Relaxed surfaces of Mo2SiGe3 (P4mm)

Miller indices refer to the conventional cell with roughly a = 3.3 Å, c = 8.1 Å. A slab's termination, or an adsorbate's site, needn't be the most stable one. Unless it was free, the lattice is the bulk crystal's, which may come from another functional.

A (001) slab (6 Ge, 4 Mo and 2 Si atoms), relaxed in r2SCAN with the first 4 atoms held:
12
Lattice="3.2894 0 0 0 3.2894 0 0 0 29.3183" pbc="T T F"
Mo 1.645 1.645 12.6
Ge 0 0 13.923
Ge 1.645 1.645 15.395
Mo 0 0 16.724
Ge 1.645 1.645 7.302
Mo 0 0 8.65
Si 1.645 1.645 9.876
Ge 0 0 11.255
Si 1.645 1.645 18.008
Ge 0 0 19.374
Mo 1.645 1.645 20.655
Ge 0 0 22.011
